Relaxed point defects in TeInTlO6 (P321)

Each is one defect in a periodic cell, named by the atoms that it adds and removes. Nearby atoms may have rearranged, and its site needn't be the most stable one. Unless it was free, the lattice is the bulk crystal's, which may come from another functional.

Te in place of one In atom (In8O54Te10Tl9, charge +3), loosely relaxed in r2SCAN:
81
Lattice="9.0495 0 -4.9002 -4.5248 7.8371 -4.9002 4.5248 7.8371 4.9002" pbc="T T T"
Tl 5.8 5.542 -7.306
Tl 1.97 7.865 -7.325
Tl 5.82 10.156 -7.294
O 4.397 4.169 -6.254
O 7.591 4.684 -6.263
O 1.438 9.73 -6.249
O 5.804 12.147 -6.177
O 0.019 6.916 -6.029
O 6.009 7.23 -5.99
O 4.304 9.402 -5.983
O 3.25 6.84 -5.947
In 7.39 2.953 -4.915
In 2.873 4.894 -4.881
Te -1.24 7.839 -4.909
Te 4.538 7.821 -4.901
In 7.894 7.823 -4.883
In 2.876 10.749 -4.907
In 7.378 12.778 -4.879
O -2.879 8.509 -3.925
O 6.006 8.467 -3.863
O 3.246 8.804 -3.863
O 7.883 1.011 -3.821
O 4.336 6.229 -3.837
O 0.017 8.74 -3.77
O 8.881 14.137 -3.826
O -1.336 6.294 -3.666
O 1.221 11.316 -3.654
O 5.805 3.532 -3.569
O 1.444 5.922 -3.552
O 9.254 8.896 -3.618
O 7.577 11.1 -3.573
O 3.067 3.145 -3.547
O 8.934 3.659 -3.505
O 7.738 6.128 -3.499
O 4.406 11.485 -3.495
O 5.932 13.802 -3.401
Tl 1.257 2.314 -2.542
Te 4.565 2.571 -2.468
Tl 1.963 7.807 -2.474
Tl 10.951 7.841 -2.453
Te 9.051 10.445 -2.493
Te -0.053 10.458 -2.516
Tl 1.31 13.353 -2.517
Te 9.051 5.249 -2.393
Te 0.026 5.266 -2.444
Tl 5.833 5.542 -2.419
Tl 5.849 10.102 -2.433
Te 4.489 13.033 -2.38
O 1.384 9.699 -1.491
O 4.361 4.12 -1.367
O 1.257 4.276 -1.352
O 0.184 6.845 -1.383
O -1.312 9.512 -1.438
O 7.751 9.548 -1.383
O 10.515 9.786 -1.395
O -0.119 12.016 -1.404
O 3.188 1.538 -1.252
O 7.594 4.616 -1.283
O 9.269 6.817 -1.283
O 3.013 12.424 -1.311
O 5.747 12.155 -1.245
O -0.13 1.588 -1.065
O 12.402 6.862 -1.096
O 4.313 9.421 -1.058
O 3.256 6.842 -1.035
O 6.01 7.206 -1.036
O 1.642 14.995 -0.977
Te 0.03 0.016 -0.009
In 2.808 4.928 0.007
Te 4.529 7.831 0.009
In 7.899 7.842 -0.004
In 2.787 10.715 -0.021
O 4.318 6.238 1.076
O 6.009 8.435 1.089
O 3.264 8.822 1.071
O 3.023 3.222 1.291
O 1.25 11.432 1.296
O 4.339 11.564 1.339
O 1.422 5.926 1.384
O 7.753 6.145 1.437
O 9.248 8.82 1.375

Te in place of one In atom (In8O54Te10Tl9, charge +1), loosely relaxed in r2SCAN:
81
Lattice="9.0495 0 -4.9002 -4.5248 7.8371 -4.9002 4.5248 7.8371 4.9002" pbc="T T T"
Tl 1.923 7.839 -7.358
Tl 5.809 5.538 -7.309
Tl 5.83 10.132 -7.318
O 4.389 4.173 -6.272
O 7.746 9.535 -6.304
O 1.412 9.748 -6.278
O 7.59 4.633 -6.201
O 0.151 6.824 -6.178
O 5.795 12.119 -6.19
O 3.242 6.855 -5.957
O 5.998 7.238 -5.981
O 4.301 9.416 -5.973
In 7.38 2.925 -4.912
In 2.845 4.924 -4.893
Te -1.173 7.841 -4.901
Te 4.52 7.834 -4.902
In 7.882 7.834 -4.889
In 2.846 10.743 -4.912
In 7.373 12.764 -4.891
O -3 8.507 -3.896
O 5.996 8.46 -3.851
O 3.231 8.802 -3.858
O 7.804 0.993 -3.836
O 4.329 6.239 -3.847
O 8.855 14.109 -3.831
O 3.061 3.212 -3.605
O 5.803 3.556 -3.596
O 0.153 8.84 -3.615
O 9.249 8.88 -3.613
O 7.588 11.073 -3.592
O 1.258 11.377 -3.615
O 8.923 3.646 -3.506
O 1.421 5.925 -3.517
O 7.739 6.129 -3.499
O -1.325 6.192 -3.514
O 4.397 11.463 -3.508
O 5.967 13.744 -3.485
Tl 1.284 2.306 -2.511
Te 4.537 2.606 -2.51
Tl 10.941 7.833 -2.463
Te 9.053 10.443 -2.498
Te -0.008 10.466 -2.48
Tl 1.323 13.384 -2.488
Te 0.01 5.244 -2.392
Te 9.047 5.227 -2.401
Tl 5.833 5.555 -2.436
Tl 1.933 7.838 -2.429
Tl 5.852 10.103 -2.438
Te 4.525 13.032 -2.415
O 3.198 1.656 -1.392
O 4.38 4.168 -1.392
O 7.754 9.533 -1.395
O 1.432 9.765 -1.405
O 10.499 9.772 -1.4
O -0.126 12.041 -1.392
O 1.273 4.274 -1.314
O 7.587 4.606 -1.293
O 0.194 6.824 -1.312
O 9.255 6.798 -1.295
O 5.78 12.111 -1.281
O 3.059 12.446 -1.304
O -0.172 1.589 -1.067
O 12.323 6.863 -1.077
O 4.326 9.424 -1.051
O 3.26 6.85 -1.045
O 6.008 7.213 -1.047
O 1.528 15 -1.002
In 2.837 4.919 0.012
Te 4.53 7.833 0.009
In 7.895 7.831 -0.007
Te 13.559 7.843 -0.007
In 2.83 10.747 -0.004
O 4.315 6.243 1.07
O 6.01 8.429 1.085
O 3.262 8.817 1.067
O 3.062 3.215 1.298
O 9.245 8.853 1.315
O 1.263 11.414 1.302
O 1.427 5.904 1.388
O 7.76 6.131 1.401
O 4.368 11.526 1.378

Te in place of one In atom (In8O54Te10Tl9, charge +2, atomic moments summing to 0.9 μB), loosely relaxed in r2SCAN:
81
Lattice="9.0495 0 -4.9002 -4.5248 7.8371 -4.9002 4.5248 7.8371 4.9002" pbc="T T T"
Tl 5.8 5.542 -7.311
Tl 1.952 7.856 -7.343
Tl 5.827 10.142 -7.304
O 4.384 4.174 -6.268
O 1.438 9.744 -6.273
O 7.582 4.665 -6.242
O 5.798 12.129 -6.183
O 0.09 6.863 -6.081
O 6.004 7.226 -5.982
O 4.306 9.409 -5.976
O 3.242 6.849 -5.949
In 7.381 2.945 -4.918
In 2.858 4.906 -4.884
Te -1.204 7.843 -4.903
Te 4.531 7.824 -4.9
In 7.889 7.826 -4.886
In 2.864 10.747 -4.909
In 7.371 12.77 -4.884
O -2.945 8.491 -3.901
O 6.003 8.463 -3.859
O 3.245 8.803 -3.854
O 7.839 1.009 -3.836
O 4.335 6.231 -3.844
O 8.86 14.127 -3.825
O 0.094 8.797 -3.71
O 3.057 3.172 -3.568
O 5.796 3.55 -3.592
O -1.318 6.24 -3.597
O 9.246 8.89 -3.616
O 7.577 11.087 -3.581
O 1.24 11.349 -3.635
O 8.928 3.648 -3.507
O 1.444 5.92 -3.525
O 7.743 6.127 -3.504
O 4.403 11.478 -3.501
O 5.944 13.781 -3.436
Tl 1.27 2.309 -2.523
Te 4.556 2.589 -2.489
Tl 10.942 7.838 -2.459
Te 9.047 10.443 -2.496
Te -0.031 10.464 -2.502
Tl 1.315 13.372 -2.502
Te 9.05 5.236 -2.399
Te 0.022 5.256 -2.419
Tl 5.835 5.55 -2.429
Tl 1.956 7.82 -2.447
Tl 5.849 10.1 -2.434
Te 4.504 13.034 -2.391
O 1.409 9.728 -1.454
O 4.371 4.145 -1.382
O -1.304 9.521 -1.424
O 7.749 9.54 -1.388
O 10.502 9.782 -1.399
O -0.121 12.027 -1.396
O 3.208 1.6 -1.313
O 1.258 4.271 -1.326
O 7.592 4.609 -1.292
O 0.196 6.834 -1.346
O 9.262 6.806 -1.291
O 5.759 12.134 -1.259
O 3.03 12.434 -1.306
O -0.16 1.586 -1.078
O 12.357 6.861 -1.086
O 4.323 9.423 -1.051
O 3.262 6.843 -1.037
O 6.012 7.206 -1.038
O 1.582 15.017 -0.999
Te 0.003 0.013 -0.011
In 2.824 4.921 0.01
Te 4.532 7.832 0.01
In 7.901 7.836 -0.007
In 2.807 10.731 -0.01
O 4.321 6.239 1.074
O 6.011 8.439 1.083
O 3.254 8.813 1.061
O 3.041 3.22 1.296
O 9.252 8.838 1.342
O 1.25 11.425 1.298
O 1.429 5.91 1.387
O 7.756 6.14 1.424
O 4.354 11.543 1.362

In in place of one O atom (In10O53Te9Tl9, charge +1), loosely relaxed in r2SCAN:
81
Lattice="9.0495 0 -4.9002 -4.5248 7.8371 -4.9002 4.5248 7.8371 4.9002" pbc="T T T"
Tl 5.845 5.552 -7.383
Tl 5.799 10.072 -7.371
Tl 1.985 7.876 -7.243
O 4.404 4.167 -6.27
O 7.558 4.551 -6.261
O 7.692 9.56 -6.31
O 0.159 6.891 -6.213
O 1.44 9.801 -6.207
O 5.787 12.09 -6.153
O 3.3 6.811 -5.951
O 6.015 7.183 -5.915
O 4.36 9.391 -5.912
In 7.966 7.791 -5.254
Te 9.024 0.016 -4.884
In 7.295 2.934 -4.862
In -1.191 7.847 -4.883
Te 4.531 7.8 -4.862
In 2.84 10.734 -4.853
In 7.318 12.792 -4.86
In 2.894 4.905 -4.833
O 7.814 1.006 -3.781
O 4.318 6.267 -3.779
O -3.046 8.395 -3.816
O 6.016 8.531 -3.806
O 3.253 8.811 -3.841
O 8.842 14.064 -3.845
O 4.999 1.174 -3.616
O 3.114 3.193 -3.599
O 8.961 3.626 -3.552
O 1.417 5.843 -3.566
O 7.875 6.092 -3.628
O 0.167 8.847 -3.576
O 7.516 11.095 -3.55
O 1.264 11.392 -3.556
O 5.825 3.692 -3.469
O -1.307 6.101 -3.522
O 8.996 8.762 -3.525
O 4.342 11.596 -3.519
O 5.846 13.857 -3.527
Tl 1.301 2.166 -2.488
Te 0.003 5.122 -2.475
Tl 1.898 7.796 -2.518
Tl 11.016 7.854 -2.496
Te -0.023 10.442 -2.501
Te 9.014 10.478 -2.507
Te 4.565 2.66 -2.448
Te 9.056 5.133 -2.387
In 7.359 7.697 -2.373
Tl 5.687 10.3 -2.434
Tl 1.198 13.384 -2.38
Te 4.484 13.135 -2.346
Tl 5.669 5.637 -2
O 3.259 1.603 -1.495
O 0.263 6.674 -1.368
O 7.669 9.523 -1.351
O 1.341 9.713 -1.352
O 10.433 9.735 -1.434
O -0.203 12 -1.366
O 4.284 4.144 -1.278
O 1.236 4.168 -1.345
O 7.631 4.512 -1.298
O 9.023 6.85 -1.279
O 5.808 12.217 -1.292
O 3.035 12.491 -1.259
O 4.196 9.479 -1.154
O 1.427 15.107 -1.093
O -0.244 1.603 -1.041
O 12.22 6.889 -0.99
O 2.962 6.838 -0.936
Te 4.478 7.775 -0.082
In 2.811 10.733 -0.053
In 2.709 4.893 0.045
In 8.102 7.852 0.478
O 6.124 8.452 0.926
O 4.248 6.195 1.082
O 3.349 8.819 1.066
O 1.207 11.34 1.245
O 3.027 3.18 1.291
O 4.389 11.403 1.328
O 1.466 5.901 1.523
O 7.645 6.102 1.459

In in place of one O atom (In10O53Te9Tl9, charge +3), loosely relaxed in r2SCAN:
81
Lattice="9.0495 0 -4.9002 -4.5248 7.8371 -4.9002 4.5248 7.8371 4.9002" pbc="T T T"
Tl 5.694 10.096 -7.651
Tl 5.832 5.648 -7.313
Tl 1.923 7.787 -7.3
O 4.408 4.202 -6.306
O 1.502 9.76 -6.33
O 0.236 6.776 -6.189
O 7.61 4.546 -6.136
O 3.475 6.812 -6.07
O 5.87 12.03 -6.149
O 4.562 9.423 -5.862
O 6.231 7.136 -5.678
In 7.279 2.704 -4.877
In 2.896 4.911 -4.871
In -1.142 7.799 -4.941
In 7.423 12.732 -4.861
Te 4.561 7.8 -4.849
In 7.598 8.966 -4.753
In 2.874 10.641 -4.844
In 8.058 5.971 -4.625
O 3.159 8.712 -3.929
O 8.925 13.98 -3.913
O 4.324 6.222 -3.799
O -3.009 8.291 -3.825
O 7.885 0.905 -3.75
O 0.192 8.891 -3.665
O 7.621 10.909 -3.678
O 1.272 11.436 -3.675
O 3.087 3.205 -3.594
O 5.822 3.585 -3.615
O 1.45 5.931 -3.563
O -1.332 6.054 -3.553
O 5.92 8.452 -3.616
O 10.228 5.887 -3.536
O 9.247 8.84 -3.539
O 4.424 11.447 -3.467
O 5.995 13.696 -3.49
O 8.778 3.722 -3.448
Te -0.044 10.513 -2.654
Te 0.037 5.165 -2.558
Te 4.56 2.592 -2.502
Tl 10.979 7.746 -2.501
Tl 1.324 13.394 -2.498
Tl 1.338 2.24 -2.411
Tl 5.861 5.547 -2.405
Tl 1.833 7.882 -2.411
Te 9.114 10.442 -2.421
Te 4.531 13.05 -2.4
Tl 5.805 10.158 -2.218
Te 9.071 5.152 -2.103
O -1.465 9.638 -1.704
O -0.175 12.041 -1.484
O 3.261 1.672 -1.414
O 4.434 4.177 -1.414
O 7.761 9.563 -1.36
O 10.492 9.662 -1.374
O 1.271 9.789 -1.406
O 1.242 4.251 -1.343
O 0.124 6.697 -1.344
O 5.817 12.135 -1.253
O 3.06 12.44 -1.307
O 9.193 6.828 -1.245
O 7.566 4.561 -1.132
O 3.178 6.853 -1.064
O 4.165 9.361 -1.108
O 1.468 15.081 -1.15
O -0.181 1.577 -0.996
O 12.235 6.85 -1.009
O 5.976 7.174 -1.002
In 2.864 4.926 -0.115
Te 4.46 7.825 0.006
In 2.76 10.746 -0.035
Te 0.021 15.604 -0.025
In 7.857 7.889 0.088
O 5.947 8.513 1.011
O 3.184 8.814 1.05
O 3.014 3.272 1.147
O 4.219 6.272 1.104
O 9.323 8.882 1.273
O 7.768 6.147 1.409
O 1.284 11.396 1.361
O 4.376 11.403 1.355

In in place of one O atom (In10O53Te9Tl9, charge +5), loosely relaxed in r2SCAN:
81
Lattice="9.0495 0 -4.9002 -4.5248 7.8371 -4.9002 4.5248 7.8371 4.9002" pbc="T T T"
Tl 1.991 7.774 -7.466
Tl 5.75 9.986 -7.393
Tl 5.924 5.521 -7.143
O 1.457 9.654 -6.371
O 7.69 9.681 -6.313
O 7.642 4.561 -6.174
O 0.298 6.821 -6.096
O 5.99 7.446 -6.124
O 3.249 6.904 -5.968
O 4.375 9.597 -5.797
In 7.31 2.82 -4.972
In 7.874 8.012 -5.008
In 2.894 4.906 -4.861
Te 4.55 7.84 -4.923
In -1.123 7.865 -4.884
In 4.618 13.07 -4.913
In 2.575 10.424 -4.805
In 8.116 12.643 -4.593
O -2.972 8.645 -4.076
O 4.462 6.156 -4.02
O 7.918 1.036 -3.8
O 9.051 3.612 -3.783
O 7.511 6.167 -3.778
O 6.009 8.396 -3.816
O 3.273 8.703 -3.773
O 3.123 3.139 -3.656
O 0.265 8.978 -3.672
O 1.228 11.5 -3.66
O 10.123 11.454 -3.696
O 9.036 14.242 -3.663
O 5.876 3.589 -3.561
O 9.24 8.781 -3.56
O 7.518 10.94 -3.62
O 1.459 5.912 -3.51
O -1.313 6.153 -3.479
O 4.298 11.554 -3.451
O 6.02 13.546 -3.421
Te 8.912 5.305 -2.997
Tl 1.341 13.473 -2.563
Te 4.583 2.573 -2.544
Tl 5.769 10.055 -2.481
Te 9.02 10.366 -2.501
Te -0.034 10.504 -2.541
Tl 1.32 2.322 -2.388
Te 0.013 5.226 -2.446
Tl 5.709 5.615 -2.387
Tl 1.847 7.829 -2.357
Tl 11.094 7.791 -2.384
Te 4.545 13.035 -2.073
O 3.268 1.647 -1.486
O 7.976 4.41 -1.526
O 9.264 6.626 -1.539
O -0.106 12.111 -1.499
O 4.49 4.103 -1.367
O 7.686 9.534 -1.411
O 10.469 9.726 -1.436
O 1.388 9.821 -1.426
O 8.879 11.987 -1.445
O 1.298 4.284 -1.34
O 0.177 6.789 -1.271
O 3.41 6.772 -1.228
O 5.799 11.994 -1.16
O 2.991 12.465 -1.207
O 4.306 9.41 -1.063
O 1.5 14.987 -1.069
O 6.096 7.123 -0.914
O 12.236 6.747 -0.838
In 2.921 4.856 -0.092
Te 0.051 0.013 -0.037
Te 4.478 7.813 -0.025
In 2.772 10.722 0.052
In 7.727 8.169 0.153
O 3.072 8.721 0.905
O 4.226 6.266 1.08
O 5.869 8.467 1.132
O 9.375 8.848 1.21
O 2.974 3.281 1.343
O 1.503 5.882 1.262
O 7.91 6.199 1.43
O 4.355 11.459 1.396
O 4.188 9.281 3.66

In in place of one O atom (In10O53Te9Tl9, charge +2, atomic moments summing to 0.9 μB), loosely relaxed in r2SCAN:
81
Lattice="9.0495 0 -4.9002 -4.5248 7.8371 -4.9002 4.5248 7.8371 4.9002" pbc="T T T"
Tl 5.848 5.562 -7.387
Tl 5.8 10.075 -7.37
Tl 1.993 7.875 -7.244
O 4.413 4.181 -6.274
O 7.562 4.559 -6.254
O 7.696 9.561 -6.309
O 0.166 6.885 -6.202
O 1.431 9.796 -6.209
O 5.767 12.099 -6.152
O 3.296 6.815 -5.934
O 6.017 7.189 -5.913
O 4.355 9.397 -5.915
In 7.971 7.792 -5.256
Te 9.024 0.022 -4.893
In 7.29 2.941 -4.863
In -1.192 7.843 -4.883
Te 4.535 7.807 -4.861
In 2.834 10.74 -4.857
In 7.312 12.801 -4.862
In 2.901 4.9 -4.833
O 7.807 1.012 -3.797
O 4.336 6.269 -3.773
O -3.047 8.405 -3.828
O 6.024 8.534 -3.803
O 3.265 8.818 -3.831
O 8.839 14.077 -3.847
O 5 1.175 -3.625
O 3.103 3.178 -3.604
O 1.425 5.834 -3.56
O 7.838 6.104 -3.599
O 0.164 8.853 -3.583
O 7.527 11.108 -3.562
O 1.262 11.399 -3.553
O 8.948 3.632 -3.545
O 5.812 3.704 -3.464
O -1.298 6.103 -3.511
O 9.001 8.77 -3.524
O 4.335 11.592 -3.508
O 5.837 13.86 -3.524
Tl 1.306 2.166 -2.494
Te 4.561 2.656 -2.454
Te 0.006 5.118 -2.467
Tl 1.887 7.794 -2.539
Tl 10.985 7.861 -2.461
Tl 5.701 10.307 -2.454
Te -0.023 10.441 -2.502
Te 9.017 10.495 -2.513
Te 9.042 5.137 -2.387
In 7.368 7.729 -2.361
Te 4.489 13.129 -2.33
Tl 1.208 13.364 -2.347
Tl 5.639 5.64 -1.997
O 3.248 1.582 -1.524
O 0.285 6.672 -1.353
O 7.672 9.551 -1.354
O 1.355 9.708 -1.361
O 10.431 9.746 -1.433
O -0.207 11.998 -1.365
O 4.274 4.137 -1.276
O 1.239 4.166 -1.34
O 7.6 4.549 -1.29
O 9.02 6.857 -1.276
O 5.811 12.201 -1.287
O 4.241 9.401 -1.153
O 3.049 12.469 -1.24
O -0.244 1.6 -1.06
O 1.428 15.109 -1.104
O 3.025 6.828 -0.981
O 12.228 6.884 -1.005
Te 4.454 7.769 -0.055
In 2.699 4.889 0.049
In 2.817 10.715 -0.048
In 8.118 7.823 0.493
O 6.1 8.418 0.854
O 4.288 6.189 1.058
O 3.322 8.803 1.067
O 1.217 11.347 1.242
O 3.024 3.185 1.296
O 4.393 11.392 1.334
O 1.447 5.916 1.515
O 7.639 6.095 1.486

In in place of one O atom (In10O53Te9Tl9, charge +4, atomic moments summing to 0.8 μB), loosely relaxed in r2SCAN:
81
Lattice="9.0495 0 -4.9002 -4.5248 7.8371 -4.9002 4.5248 7.8371 4.9002" pbc="T T T"
Tl 1.976 7.788 -7.437
Tl 5.794 10.048 -7.399
Tl 5.922 5.53 -7.167
O 1.421 9.653 -6.355
O 7.716 9.685 -6.299
O 7.635 4.572 -6.182
O 0.282 6.819 -6.099
O 6.008 7.415 -6.095
O 3.269 6.893 -5.977
O 4.38 9.584 -5.848
In 7.302 2.828 -4.977
In 7.886 7.978 -5.002
In 2.912 4.914 -4.862
In -1.148 7.863 -4.886
Te 4.554 7.852 -4.927
In 2.62 10.505 -4.885
In 4.721 13.013 -4.933
In 8.086 12.649 -4.633
O 4.448 6.19 -3.982
O -2.995 8.616 -4.028
O 7.869 1.008 -3.827
O 6.015 8.425 -3.834
O 3.256 8.74 -3.824
O 3.101 3.155 -3.652
O 8.978 3.582 -3.746
O 7.565 6.146 -3.735
O 1.245 11.477 -3.663
O 10.137 11.454 -3.696
O 9.031 14.222 -3.686
O 5.846 3.564 -3.571
O 9.238 8.8 -3.567
O 0.229 8.946 -3.649
O 7.522 10.964 -3.61
O 1.467 5.9 -3.511
O -1.305 6.146 -3.49
O 4.335 11.531 -3.452
O 6.052 13.55 -3.395
Te 8.937 5.266 -2.897
Tl 1.367 13.472 -2.576
Te 4.551 2.56 -2.546
Tl 5.784 10.042 -2.453
Te 9.024 10.383 -2.504
Te -0.008 10.494 -2.544
Tl 1.31 2.304 -2.421
Te 0.017 5.227 -2.441
Tl 5.738 5.575 -2.391
Tl 1.866 7.832 -2.401
Tl 11.061 7.788 -2.391
Te 4.557 13.032 -2.084
O 3.24 1.645 -1.477
O -0.07 12.106 -1.501
O 4.455 4.101 -1.379
O 7.774 4.469 -1.405
O 9.191 6.723 -1.438
O 7.699 9.554 -1.401
O 10.475 9.736 -1.445
O 1.407 9.807 -1.428
O 8.895 11.993 -1.437
O 1.284 4.27 -1.333
O 0.192 6.795 -1.289
O 3.371 6.792 -1.195
O 3.001 12.456 -1.219
O 4.292 9.415 -1.064
O 5.803 11.997 -1.149
O 1.494 14.994 -1.071
O 6.064 7.155 -0.974
O 12.238 6.747 -0.862
In 2.904 4.882 -0.094
Te 0.041 0.013 -0.033
Te 4.488 7.818 -0.023
In 2.774 10.716 0.049
In 7.778 8.07 0.07
O 3.112 8.735 0.944
O 4.256 6.26 1.07
O 5.917 8.455 1.097
O 9.338 8.833 1.223
O 3.001 3.294 1.337
O 1.49 5.916 1.269
O 7.941 6.152 1.404
O 4.351 11.461 1.396
O 4.201 9.296 3.677

In in place of one Te atom (In10O54Te8Tl9, charge -3), relaxed in r2SCAN:
81
Lattice="9.0495 0 -4.9002 -4.5248 7.8371 -4.9002 4.5248 7.8371 4.9002" pbc="T T T"
In 4.523 7.835 -9.777
Tl 5.803 10.06 -7.451
Tl 5.81 5.618 -7.448
Tl 1.959 7.833 -7.449
O 7.542 4.633 -6.228
O 0.241 6.826 -6.227
O 5.79 12.053 -6.229
O 3.213 6.888 -5.904
O 6.003 7.174 -5.9
O 4.361 9.449 -5.9
In 7.364 2.915 -4.908
In 2.847 4.905 -4.903
In -1.156 7.841 -4.908
Te 4.524 7.837 -4.884
In 7.903 7.851 -4.903
In 2.825 10.757 -4.903
In 7.368 12.755 -4.908
O 4.307 6.253 -3.813
O 6.003 8.439 -3.812
O 3.26 8.816 -3.815
O 7.725 1.18 -3.714
O -2.841 8.395 -3.717
O 8.692 13.933 -3.716
O 3.02 3.242 -3.559
O 5.75 3.599 -3.623
O -1.271 6.073 -3.551
O 9.256 8.831 -3.558
O 0.241 8.893 -3.62
O 7.58 11.017 -3.622
O 1.296 11.438 -3.561
O 5.894 13.738 -3.55
O 8.948 3.7 -3.55
O 1.436 5.882 -3.512
O 7.762 6.141 -3.513
O 4.374 11.489 -3.51
Te 4.512 2.637 -2.49
Tl 5.864 5.564 -2.469
Tl 1.886 7.815 -2.467
Tl 5.824 10.133 -2.468
Te 0.026 10.449 -2.49
Te 9.034 10.427 -2.49
Te -0.008 5.188 -2.413
Te 9.084 5.237 -2.413
Te 4.497 13.087 -2.412
Tl 1.282 2.171 -2.317
Tl 11.052 7.863 -2.316
Tl 1.239 13.477 -2.316
O 5.937 1.966 -1.385
O 4.397 4.234 -1.395
O 7.709 9.529 -1.395
O -1.268 9.552 -1.383
O 1.468 9.752 -1.396
O 8.904 11.997 -1.384
O 3.239 1.794 -1.335
O 1.268 4.294 -1.284
O 7.602 4.59 -1.331
O 0.173 6.796 -1.332
O 9.222 6.788 -1.283
O 10.401 9.747 -1.335
O -0.068 11.974 -1.336
O 5.799 12.127 -1.331
O 3.084 12.431 -1.283
O -0.4 1.701 -1.194
O 12.297 6.639 -1.194
O 1.676 15.169 -1.193
O 3.256 6.864 -1.092
O 6.002 7.223 -1.091
O 4.316 9.422 -1.093
In 2.845 4.946 0.011
Te 4.525 7.837 -0.029
In 7.869 7.829 0.012
In 2.86 10.738 0.012
O 4.369 6.232 0.995
O 5.993 8.505 0.993
O 3.212 8.774 0.994
O 3.106 3.284 1.327
O 9.175 8.885 1.329
O 1.289 11.34 1.327
O 1.436 5.943 1.38
O 7.708 6.11 1.381
O 4.427 11.458 1.38

In in place of one Te atom (In10O54Te8Tl9, charge -2, atomic moments summing to 0.9 μB), loosely relaxed in r2SCAN:
81
Lattice="9.0495 0 -4.9002 -4.5248 7.8371 -4.9002 4.5248 7.8371 4.9002" pbc="T T T"
In 4.529 7.836 -9.788
Tl 5.792 10.062 -7.451
Tl 5.834 5.626 -7.444
Tl 1.955 7.834 -7.447
O 7.56 4.634 -6.212
O 0.245 6.81 -6.217
O 5.768 12.055 -6.219
O 3.227 6.883 -5.932
O 6.001 7.179 -5.917
O 4.351 9.443 -5.919
In 7.348 2.945 -4.896
In 2.845 4.908 -4.905
In -1.138 7.831 -4.913
Te 4.521 7.837 -4.896
In 7.903 7.852 -4.908
In 2.825 10.76 -4.904
In 7.336 12.715 -4.917
O 4.297 6.259 -3.819
O 6.002 8.431 -3.818
O 3.261 8.817 -3.822
O 7.744 1.186 -3.724
O -2.852 8.369 -3.713
O 8.675 13.946 -3.73
O 3.036 3.242 -3.571
O 5.748 3.616 -3.626
O 9.253 8.85 -3.571
O 0.24 8.885 -3.622
O 7.571 11.014 -3.625
O 1.284 11.426 -3.571
O 8.948 3.699 -3.547
O 1.441 5.875 -3.505
O -1.27 6.069 -3.543
O 7.762 6.15 -3.51
O 4.376 11.482 -3.51
O 5.912 13.737 -3.542
Te 4.521 2.639 -2.495
Tl 5.854 5.578 -2.465
Tl 1.892 7.818 -2.462
Tl 5.819 10.119 -2.46
Te 0.016 10.443 -2.496
Te 9.035 10.442 -2.502
Te 0.004 5.189 -2.4
Te 9.07 5.239 -2.405
Te 4.508 13.075 -2.407
Tl 1.308 2.179 -2.331
Tl 11.023 7.87 -2.329
Tl 1.257 13.455 -2.329
O 5.951 1.966 -1.398
O 4.404 4.228 -1.391
O -1.281 9.543 -1.392
O 7.721 9.548 -1.391
O 1.453 9.752 -1.392
O 10.421 9.769 -1.354
O -0.09 11.983 -1.352
O 8.901 12.028 -1.411
O 3.244 1.779 -1.347
O 1.271 4.278 -1.272
O 7.589 4.599 -1.33
O 0.186 6.794 -1.324
O 9.23 6.793 -1.274
O 5.802 12.112 -1.327
O 3.087 12.43 -1.277
O -0.401 1.69 -1.189
O 12.292 6.641 -1.172
O 1.668 15.163 -1.192
O 3.26 6.856 -1.082
O 6.004 7.237 -1.081
O 4.301 9.415 -1.084
In 2.852 4.938 0.017
Te 4.521 7.836 -0.011
In 7.873 7.835 0.017
In 2.854 10.738 0.013
O 4.356 6.239 1.022
O 5.994 8.499 1.009
O 3.218 8.782 1.022
O 3.09 3.265 1.318
O 9.197 8.889 1.319
O 1.279 11.372 1.312
O 1.443 5.94 1.403
O 7.724 6.109 1.387
O 4.423 11.447 1.403
